Relaxed structures from a DFT study of the (1 0 11)[010] symmetric tilt grain boundary in C11b WSi2

They can include metastable forms and reference structures, such as a clean host or a free molecule. Learned potentials proposed many of the starting structures, and made any amorphous part.

One form of the boundary (84 Si and 42 W atoms), relaxed in r2SCAN:
126
Lattice="3.2116 0 0 -1.6058 18.0896 0 0 0 29.8006" pbc="T T T"
W 0.803 13.234 0.087
Si 0.803 0.188 0.24
Si 2.409 5.197 0.461
W 0.803 10.15 0.743
Si -0.803 15.119 0.936
Si 2.409 2.057 1.162
W 0.803 7.044 1.393
Si -0.803 11.952 1.689
Si 0.803 17.002 1.851
W 0.803 3.89 2.061
Si 2.409 8.866 2.375
Si 0.803 13.831 2.566
W 0.803 0.759 2.776
Si 2.409 5.733 2.982
Si 0.803 10.666 3.409
W -0.803 15.716 3.463
Si 2.409 2.617 3.667
Si 0.803 7.581 3.978
W -0.803 12.571 4.302
Si 0.803 17.608 4.348
Si 0.803 4.416 4.604
W -0.803 9.386 5.023
Si 0.803 14.443 4.967
Si 0.803 1.395 5.329
W 2.409 6.205 5.473
Si -0.803 16.343 5.929
Si 0.803 11.319 5.998
W 2.409 3.191 6.242
Si 0.803 7.759 6.524
Si -0.803 13.133 6.761
W 2.409 0.016 6.883
Si 0.803 5.134 7.205
Si 0.803 15.027 7.273
Si 0.803 1.8 7.946
W 0.803 9.671 7.903
W 0.803 12.811 8.635
Si 2.409 3.338 8.742
Si -0.803 17.605 8.714
Si 2.409 7.93 8.751
Si -0.803 10.957 9.444
W 0.803 15.955 9.528
Si 0.803 5.607 9.646
W 2.409 0.961 10.076
Si -0.803 14.066 10.228
Si 0.803 9.083 10.43
W 2.409 4.13 10.964
Si -0.803 17.212 11.091
Si 0.803 12.188 11.176
W 2.409 7.189 11.261
Si 0.803 2.27 11.66
Si 0.803 15.302 11.953
W -0.803 10.327 12.098
Si 0.803 5.4 12.391
Si 2.409 0.426 12.638
W -0.803 13.458 12.821
Si 0.803 8.465 12.964
Si 2.409 3.522 13.37
W -0.803 16.626 13.56
Si 0.803 11.61 13.716
Si 2.409 6.676 14.011
W 0.803 1.671 14.255
Si 0.803 14.751 14.431
Si -0.803 9.762 14.672
W 0.803 4.856 14.988
Si 0.803 17.902 15.14
Si -0.803 12.892 15.361
W 0.803 7.939 15.644
Si 2.409 2.97 15.837
Si -0.803 16.033 16.062
W 0.803 11.045 16.293
Si 2.409 6.137 16.589
Si 0.803 1.088 16.752
W 0.803 14.199 16.961
Si -0.803 9.224 17.276
Si 0.803 4.259 17.466
W 0.803 17.331 17.676
Si -0.803 12.357 17.883
Si 0.803 7.424 18.309
W 2.409 2.374 18.364
Si -0.803 15.473 18.568
Si 0.803 10.508 18.878
Si 0.803 0.482 19.248
W 2.409 5.519 19.202
Si 0.803 13.674 19.505
Si 0.803 3.647 19.867
W 2.409 8.704 19.923
Si 0.803 16.694 20.23
W -0.803 11.884 20.373
Si 2.409 1.747 20.829
Si 0.803 6.771 20.898
W -0.803 14.898 21.142
Si 0.803 10.33 21.424
Si 2.409 4.957 21.661
W -0.803 18.073 21.783
Si 0.803 12.956 22.105
Si 0.803 3.063 22.174
W 0.803 8.419 22.804
Si 0.803 16.289 22.846
W 0.803 5.278 23.535
Si 2.409 0.485 23.614
Si -0.803 14.752 23.642
Si -0.803 10.16 23.651
Si 2.409 7.133 24.345
W 0.803 2.135 24.428
Si 0.803 12.482 24.546
W -0.803 17.129 24.977
Si 2.409 4.024 25.128
Si 0.803 9.007 25.331
W -0.803 13.959 25.865
Si 2.409 0.877 25.992
Si 0.803 5.902 26.077
W -0.803 10.901 26.161
Si 0.803 15.82 26.56
Si 0.803 2.788 26.853
W 2.409 7.763 26.998
Si 0.803 12.69 27.292
Si -0.803 17.664 27.538
W 2.409 4.632 27.722
Si 0.803 9.625 27.864
Si -0.803 14.567 28.27
W 2.409 1.464 28.461
Si 0.803 6.48 28.616
Si -0.803 11.414 28.912
W 0.803 16.419 29.155
Si 0.803 3.338 29.332
Si 2.409 8.327 29.572

One form of the boundary (84 Si and 42 W atoms), relaxed in r2SCAN:
126
Lattice="3.2116 0 0 -1.6058 18.0896 0 0 0 29.8898" pbc="T T T"
Si 0 7.742 0.016
W 1.606 12.701 0.168
Si 0 17.688 0.504
Si 0 4.638 0.762
W 1.606 9.583 0.888
Si 0 14.517 1.132
Si 0 1.5 1.453
W 1.606 6.468 1.646
Si 0 11.385 1.805
Si 1.606 16.391 2.087
W 1.606 3.331 2.356
Si 0 8.29 2.582
Si 1.606 13.236 2.758
W 1.606 0.173 3.025
Si 0 5.224 3.302
Si 1.606 10.102 3.501
W 0 15.098 3.679
Si 0 2.073 3.955
Si 1.606 7.043 4.34
W 0 11.987 4.362
Si 1.606 16.979 4.571
Si 1.606 3.961 4.92
W 0 8.903 5.079
Si 1.606 13.792 5.273
Si 1.606 0.769 5.537
W 0 5.694 5.832
Si 1.606 10.521 6.123
Si 0 15.654 6.171
W 0 2.64 6.498
Si 0 12.34 6.821
W 1.606 17.452 7.092
Si 1.606 4.652 7.542
Si 0 7.565 7.53
Si 1.606 1.429 7.947
Si 1.606 15.047 8.013
W 0 10.25 8.212
W 0 13.424 9.021
Si 1.606 8.443 9.067
Si 0 3.215 9.205
Si 0 0.233 9.26
Si 1.606 11.525 9.77
W 0 16.457 9.76
Si 0 6.506 9.935
W 1.606 1.513 10.519
Si 1.606 14.609 10.619
Si 0 9.692 10.735
W 1.606 4.616 10.774
Si 0 12.747 11.505
Si 1.606 17.707 11.473
W 1.606 7.794 11.614
Si 0 2.897 11.943
Si 0 15.854 12.271
W 1.606 10.925 12.389
Si 0 5.948 12.478
Si 1.606 0.971 12.987
W 1.606 14.036 13.158
Si 0 9.068 13.27
Si 1.606 4.13 13.514
W 1.606 17.178 13.886
Si 0 12.179 14.042
Si 1.606 7.239 14.192
W 0 2.282 14.505
Si 0 15.302 14.776
Si 1.606 10.347 14.961
W 0 5.389 15.113
Si 1.606 0.402 15.449
Si 1.606 13.451 15.707
W 0 8.507 15.833
Si 1.606 3.573 16.077
Si 1.606 16.589 16.398
W 0 11.621 16.591
Si 1.606 6.705 16.75
Si 0 1.698 17.032
W 0 14.758 17.301
Si 1.606 9.8 17.527
Si 0 4.853 17.703
W 0 17.917 17.97
Si 1.606 12.866 18.247
Si 0 7.987 18.446
W 1.606 2.991 18.624
Si 1.606 16.016 18.9
W 1.606 6.103 19.307
Si 0 11.047 19.284
Si 0 1.11 19.516
Si 0 14.128 19.865
W 1.606 9.187 20.024
Si 0 4.298 20.218
Si 0 17.32 20.482
W 1.606 12.395 20.777
Si 1.606 2.435 21.115
Si 0 7.569 21.068
W 1.606 15.45 21.443
Si 1.606 5.749 21.766
W 0 0.638 22.037
Si 1.606 10.524 22.475
Si 0 13.437 22.487
Si 0 16.66 22.892
Si 0 3.043 22.958
W 1.606 7.84 23.157
W 1.606 4.665 23.965
Si 0 9.647 24.012
Si 1.606 14.875 24.15
Si 1.606 17.856 24.205
W 1.606 1.633 24.705
Si 0 6.564 24.715
Si 1.606 11.584 24.88
W 0 16.577 25.463
Si 0 3.48 25.564
Si 1.606 8.398 25.679
W 0 13.474 25.719
Si 0 0.383 26.418
Si 1.606 5.343 26.45
W 0 10.296 26.559
Si 1.606 15.193 26.888
Si 1.606 2.236 27.216
W 0 7.165 27.334
Si 1.606 12.142 27.423
Si 0 17.119 27.932
W 0 4.054 28.103
Si 1.606 9.022 28.214
Si 0 13.959 28.459
W 0 0.912 28.831
Si 1.606 5.911 28.987
Si 0 10.851 29.137
W 1.606 15.807 29.45
Si 1.606 2.787 29.721

One form of the boundary (84 Si and 42 W atoms), relaxed in r2SCAN:
126
Lattice="3.2116 0 0 -1.6058 18.0896 0 0 0 29.8178" pbc="T T T"
W 0.803 13.226 0.075
Si 0.803 0.166 0.241
Si 2.409 5.184 0.447
W 0.803 10.137 0.716
Si -0.803 15.108 0.943
Si 2.409 2.036 1.158
W 0.803 7.031 1.364
Si -0.803 11.955 1.668
Si 0.803 16.981 1.859
W 0.803 3.881 2.043
Si 2.409 8.853 2.345
Si 0.803 13.84 2.592
W 0.803 0.753 2.767
Si 2.409 5.721 2.961
Si 0.803 10.653 3.359
W -0.803 15.706 3.464
Si 2.409 2.604 3.657
Si 0.803 7.566 3.945
W -0.803 12.54 4.267
Si 0.803 17.575 4.365
Si 0.803 4.412 4.584
W -0.803 9.36 4.979
Si 0.803 14.452 5.065
Si 0.803 1.389 5.314
W 2.409 6.205 5.45
Si 0.803 11.249 5.907
Si -0.803 16.301 5.97
W 2.409 3.211 6.229
Si 0.803 7.755 6.506
Si -0.803 12.982 6.69
W 2.409 0.066 6.882
Si 0.803 5.134 7.189
Si 0.803 1.832 7.914
W 0.803 9.679 7.882
Si -0.803 14.925 7.901
W 0.803 12.86 8.63
Si 2.409 3.357 8.731
Si 2.409 7.933 8.727
Si -0.803 17.646 8.694
Si -0.803 10.959 9.426
W 0.803 15.941 9.507
Si 0.803 5.61 9.634
W 2.409 0.972 10.081
Si -0.803 14.046 10.311
Si 0.803 9.085 10.412
W 2.409 4.139 10.958
Si -0.803 17.271 11.095
W 2.409 7.196 11.244
Si 0.803 12.173 11.171
Si 0.803 2.285 11.661
Si 0.803 15.344 11.961
W -0.803 10.337 12.08
Si 0.803 5.407 12.387
Si 2.409 0.449 12.645
W -0.803 13.471 12.819
Si 0.803 8.467 12.949
Si 2.409 3.532 13.372
W -0.803 16.639 13.554
Si 0.803 11.616 13.707
Si 2.409 6.679 14.003
W 0.803 1.682 14.257
Si 0.803 14.769 14.433
Si -0.803 9.77 14.655
W 0.803 4.863 14.984
Si 0.803 17.923 15.15
Si -0.803 12.906 15.356
W 0.803 7.952 15.624
Si 2.409 2.982 15.852
Si -0.803 16.053 16.066
W 0.803 11.059 16.273
Si 2.409 6.135 16.577
Si 0.803 1.108 16.768
W 0.803 14.209 16.952
Si -0.803 9.237 17.254
Si 0.803 4.25 17.501
W 0.803 17.336 17.676
Si -0.803 12.368 17.87
Si 0.803 7.436 18.268
W 2.409 2.384 18.373
Si -0.803 15.486 18.566
Si 0.803 10.524 18.854
W 2.409 5.549 19.176
Si 0.803 0.515 19.274
Si 0.803 13.677 19.493
W 2.409 8.73 19.888
Si 0.803 3.637 19.974
Si 0.803 16.7 20.222
W -0.803 11.884 20.359
Si 0.803 6.84 20.816
Si 2.409 1.789 20.879
W -0.803 14.878 21.138
Si 0.803 10.334 21.415
Si 2.409 5.108 21.599
W -0.803 18.024 21.791
Si 0.803 12.956 22.098
Si 2.409 3.165 22.81
W 0.803 8.411 22.791
Si 0.803 16.257 22.823
W 0.803 5.229 23.539
Si 2.409 0.444 23.603
Si -0.803 10.157 23.636
Si -0.803 14.733 23.64
Si 2.409 7.131 24.335
W 0.803 2.149 24.416
Si 0.803 12.48 24.542
W -0.803 17.118 24.99
Si 2.409 4.043 25.22
Si 0.803 9.005 25.321
W -0.803 13.95 25.867
Si 2.409 0.818 26.004
Si 0.803 5.916 26.079
W -0.803 10.893 26.153
Si 0.803 15.804 26.57
Si 0.803 2.746 26.869
W 2.409 7.753 26.989
Si 0.803 12.683 27.296
Si -0.803 17.641 27.554
W 2.409 4.618 27.728
Si 0.803 9.623 27.857
Si -0.803 14.558 28.281
W 2.409 1.451 28.463
Si 0.803 6.473 28.616
Si -0.803 11.41 28.912
W 0.803 16.407 29.166
Si 0.803 3.321 29.342
Si 2.409 8.319 29.564

One form of the boundary (84 Si and 42 W atoms), relaxed in r2SCAN:
126
Lattice="3.2116 0 0 -1.6058 18.0896 0 0 0 29.6769" pbc="T T T"
W 0.803 14.657 0.085
Si 0.803 1.535 0.186
Si 2.409 6.513 0.371
W 0.803 11.57 0.647
Si -0.803 16.494 0.983
Si 2.409 3.385 1.092
W 0.803 8.353 1.265
Si -0.803 13.354 1.651
Si 2.409 0.244 1.88
W 0.803 5.228 1.975
Si -0.803 10.19 2.179
Si 0.803 15.13 2.727
W 0.803 2.091 2.751
Si 2.409 7.13 2.883
Si 0.803 12.082 3.226
Si 2.409 3.977 3.586
W -0.803 17.071 3.581
Si 0.803 8.949 3.858
Si 2.409 0.884 4.387
Si 0.803 5.883 4.452
W -0.803 10.767 4.559
W -0.803 13.877 4.563
Si 0.803 15.802 5.159
Si 0.803 2.702 5.274
W 2.409 7.683 5.406
Si 0.803 12.014 5.945
W 2.409 4.527 6.049
Si -0.803 17.853 6.058
Si 0.803 6.222 6.847
Si -0.803 9.952 6.887
W 2.409 1.533 7.023
Si -0.803 15.137 7.072
Si -0.803 13.004 7.646
Si 0.803 3.583 7.746
Si 0.803 16.854 7.663
W 0.803 8.27 8.017
W 0.803 11.396 8.566
Si 2.409 6.451 8.812
Si 0.803 1.408 9.112
W 0.803 14.581 9.116
Si -0.803 9.562 9.523
Si 0.803 4.462 9.866
W 0.803 17.772 9.992
Si -0.803 12.738 10.133
Si 0.803 7.701 10.466
Si -0.803 15.896 10.716
W 2.409 2.66 10.773
Si 0.803 10.855 11.105
W 2.409 5.798 11.331
Si 0.803 0.836 11.62
Si 0.803 14.034 11.736
W 2.409 8.984 12.05
Si 0.803 3.955 12.339
Si 0.803 17.104 12.492
W -0.803 12.166 12.665
Si 0.803 7.127 12.956
Si 2.409 2.133 13.274
W -0.803 15.286 13.378
Si 0.803 10.3 13.603
Si 2.409 5.262 13.923
W 0.803 0.312 14.184
Si 0.803 13.44 14.27
Si 2.409 8.417 14.556
W 0.803 3.433 14.924
Si 0.803 16.555 15.025
Si -0.803 11.576 15.21
W 0.803 6.52 15.485
Si 2.409 1.596 15.821
Si -0.803 14.705 15.93
W 0.803 9.736 16.104
Si 2.409 4.736 16.49
Si -0.803 17.846 16.718
W 0.803 12.861 16.813
Si 2.409 7.899 17.018
Si 0.803 2.959 17.565
W 0.803 15.998 17.589
Si -0.803 10.959 17.722
Si 0.803 6.008 18.065
W 2.409 1.019 18.419
Si -0.803 14.112 18.424
Si 0.803 9.141 18.697
Si -0.803 17.206 19.226
Si 0.803 12.206 19.29
W 2.409 4.213 19.401
W 2.409 7.323 19.398
Si 0.803 2.288 19.998
Si 0.803 15.387 20.112
W -0.803 10.407 20.245
Si 0.803 6.076 20.783
Si 2.409 0.237 20.896
W -0.803 13.563 20.887
Si 2.409 8.138 21.725
Si 0.803 11.868 21.685
Si 2.409 2.953 21.911
W -0.803 16.557 21.862
Si 0.803 1.236 22.501
Si 2.409 5.086 22.484
Si 0.803 14.507 22.585
W 0.803 9.82 22.856
W 0.803 6.694 23.405
Si -0.803 11.639 23.65
W 0.803 3.508 23.954
Si 0.803 16.682 23.95
Si 2.409 8.528 24.362
Si 0.803 13.628 24.704
W 0.803 0.318 24.83
Si 2.409 5.352 24.971
Si 0.803 10.389 25.304
Si 2.409 2.193 25.554
W -0.803 15.43 25.611
Si 0.803 7.234 25.943
W -0.803 12.292 26.17
Si 0.803 17.253 26.459
Si 0.803 4.055 26.575
W -0.803 9.106 26.888
Si 0.803 14.134 27.178
Si 0.803 0.985 27.331
W 2.409 5.923 27.503
Si 0.803 10.963 27.795
Si -0.803 15.957 28.113
W 2.409 2.804 28.216
Si 0.803 7.79 28.441
Si -0.803 12.827 28.761
W 0.803 17.778 29.022
Si 0.803 4.65 29.109
Si -0.803 9.672 29.395

The cleaved cell (84 Si and 42 W atoms), relaxed in r2SCAN:
126
Lattice="3.2116 0 0 -1.6058 18.0896 0 0 0 42.8006" pbc="T T F"
Si -0.777 14.436 6.544
W 0.829 9.646 6.846
Si -0.777 17.725 7.171
W 0.829 12.687 7.485
Si 2.435 7.906 7.656
Si 0.829 2.78 7.888
W 0.829 15.863 8.041
Si -0.777 10.889 8.277
Si 0.829 5.985 8.513
W 2.435 0.947 8.743
Si -0.777 13.997 8.982
Si 0.829 9.096 9.254
W 2.435 4.107 9.443
Si -0.777 17.167 9.62
Si 0.829 12.163 9.925
W 2.435 7.23 10.183
Si 0.829 2.246 10.329
Si 0.829 15.322 10.553
W -0.777 10.351 10.897
Si 0.829 5.382 11.043
Si 2.435 0.389 11.235
W -0.777 13.486 11.534
Si 0.829 8.513 11.795
Si 2.435 3.547 11.957
W -0.777 16.627 12.171
Si 0.829 11.64 12.464
Si 2.435 6.67 12.727
W 0.829 1.68 12.866
Si 0.829 14.774 13.094
Si -0.777 9.784 13.437
W 0.829 4.823 13.63
Si 0.829 17.912 13.757
Si -0.777 12.919 14.072
W 0.829 7.94 14.384
Si 2.435 2.958 14.466
Si -0.777 16.051 14.714
W 0.829 11.071 15.029
Si 2.435 6.121 15.266
Si 0.829 1.089 15.388
W 0.829 14.231 15.643
Si -0.777 9.233 15.999
Si 0.829 4.249 16.125
W 0.829 17.346 16.323
Si -0.777 12.384 16.588
W 2.435 2.372 17.009
Si 0.829 7.418 17.006
Si -0.777 15.497 17.236
Si 0.829 10.526 17.587
Si 0.829 0.492 17.899
W 2.435 5.504 17.874
Si 0.829 13.7 18.191
Si 0.829 3.639 18.528
W 2.435 8.706 18.625
Si 0.829 16.718 18.894
W -0.777 11.908 19.075
Si 2.435 1.755 19.48
Si 0.829 6.755 19.573
W -0.777 14.929 19.814
Si 0.829 10.344 20.115
Si 2.435 4.939 20.331
W 0.829 0.007 20.447
Si 0.829 3.041 20.842
Si 0.829 12.987 20.789
W 0.829 8.408 21.462
Si 0.829 16.313 21.512
W 0.829 5.258 22.205
Si 2.435 0.493 22.296
Si -0.777 10.161 22.299
Si -0.777 14.786 22.315
Si 2.435 7.118 23.006
W 0.829 2.136 23.115
Si 0.829 12.514 23.212
W -0.777 17.145 23.659
Si 2.435 4.018 23.814
Si 0.829 9.006 23.982
W -0.777 13.993 24.53
Si 2.435 0.884 24.686
Si 0.829 5.892 24.748
W -0.777 10.922 24.787
Si 0.829 15.845 25.252
Si 0.829 2.782 25.551
W 2.435 7.758 25.643
Si 0.829 12.713 25.939
Si -0.777 17.678 26.245
W 2.435 4.627 26.407
Si 0.829 9.635 26.494
Si -0.777 14.601 26.943
W 2.435 1.472 27.165
Si 0.829 6.477 27.277
Si -0.777 11.439 27.528
W 0.829 16.433 27.86
Si 0.829 3.34 28.036
Si 2.435 8.328 28.2
W 0.829 13.273 28.513
Si 0.829 0.191 28.763
Si 2.435 5.201 28.956
W 0.829 10.155 29.117
Si -0.777 15.134 29.443
Si 2.435 2.055 29.691
W 0.829 7.049 29.847
Si -0.777 11.986 30.069
Si 0.829 16.993 30.413
W 0.829 3.912 30.586
Si -0.777 8.893 30.764
Si 0.829 13.857 31.046
W 0.829 0.761 31.287
Si 2.435 5.767 31.487
Si 0.829 10.707 31.695
W -0.777 15.681 32.053
Si 2.435 2.625 32.209
Si 0.829 7.613 32.394
W -0.777 12.554 32.584
Si 0.829 17.543 32.927
Si 0.829 4.469 33.12
W -0.777 9.464 33.307
Si 0.829 14.32 33.61
Si 0.829 1.317 33.806
W 2.435 6.327 33.989
Si 0.829 11.355 34.217
Si -0.777 16.361 34.62
W 2.435 3.174 34.729
Si 0.829 8.145 34.839
Si -0.777 13.143 35.166
W 2.435 0.086 35.344
Si 0.829 5.023 35.561
Si 0.829 1.812 36.256
